Relaxed surfaces of H2O12Cd5Hg5Ca2Cl2 (R3m)

Miller indices refer to the conventional cell with roughly a = 3.5 Å, c = 124.4 Å. A slab's termination, or an adsorbate's site, needn't be the most stable one. Unless it was free, the lattice is the bulk crystal's, which may come from another functional.

A (0001) slab (2 Ca, 5 Cd, 2 Cl, 2 H, 5 Hg and 12 O atoms), relaxed in r2SCAN+rVV10 with the first 22 atoms held:
28
Lattice="3.5291 0 0 -1.7645 3.0562 0 0 0 53.5303" pbc="T T F"
Hg 1.765 1.019 12.156
O 1.765 1.019 14.105
Ca 0 0 15.261
O 0 2.037 16.417
Hg 0 2.037 18.365
O 0 2.037 20.318
Cd 1.765 1.019 21.435
O 0 0 22.515
H 0 0 23.475
H 0 2.037 23.927
O 0 2.037 24.887
Cd 1.765 1.019 25.967
O 0 0 27.084
Hg 0 0 29.037
O 0 0 30.985
Ca 0 2.037 32.142
O 1.765 1.019 33.298
Hg 1.765 1.019 35.246
O 1.765 1.019 37.199
Cd 0 0 38.309
O 0 2.037 39.419
Hg 0 2.037 41.374
Cl 0 0 7.477
Cd 0 2.037 9.067
O 1.765 1.019 10.185
O 0 2.037 43.346
Cd 1.765 1.019 44.462
Cl 0 0 46.052

A (0001) slab (4 Ca, 10 Cd, 4 Cl, 4 H, 10 Hg and 24 O atoms), relaxed in r2SCAN+rVV10 with the first 30 atoms held:
56
Lattice="3.5291 0 0 -1.7645 3.0562 0 0 0 95.0083" pbc="T T F"
Cd 1.765 1.019 25.967
O 0 0 27.084
Hg 0 0 29.037
O 0 0 30.985
Ca 0 2.037 32.142
O 1.765 1.019 33.298
Hg 1.765 1.019 35.246
O 1.765 1.019 37.199
Cd 0 0 38.309
O 0 2.037 39.419
Hg 0 2.037 41.374
O 0 2.037 43.329
Cd 1.765 1.019 44.45
Cl 0 0 46.02
Cl 0 2.037 48.988
Cd 1.765 1.019 50.558
O 0 0 51.679
Hg 0 0 53.634
O 0 0 55.583
Ca 0 2.037 56.739
O 1.765 1.019 57.895
Hg 1.765 1.019 59.843
O 1.765 1.019 61.796
Cd 0 0 62.913
O 0 2.037 63.993
H 0 2.037 64.953
H 1.765 1.019 65.405
O 1.765 1.019 66.365
Cd 0 0 67.445
O 0 2.037 68.562
Cl 0 0 7.447
Cd 0 2.037 9.037
O 1.765 1.019 10.154
Hg 1.765 1.019 12.126
O 1.765 1.019 14.09
Ca 0 0 15.248
O 0 2.037 16.405
Hg 0 2.037 18.369
O 0 2.037 20.338
Cd 1.765 1.019 21.449
O 0 0 22.537
H 0 0 23.503
H 0 2.037 23.914
O 0 2.037 24.88
Hg 0 2.037 70.53
O 0 2.037 72.494
Ca 1.765 1.019 73.651
O 0 0 74.808
Hg 0 0 76.772
O 0 0 78.741
Cd 0 2.037 79.849
O 1.765 1.019 80.957
Hg 1.765 1.019 82.928
O 1.765 1.019 84.901
Cd 0 0 86.017
Cl 0 2.037 87.607
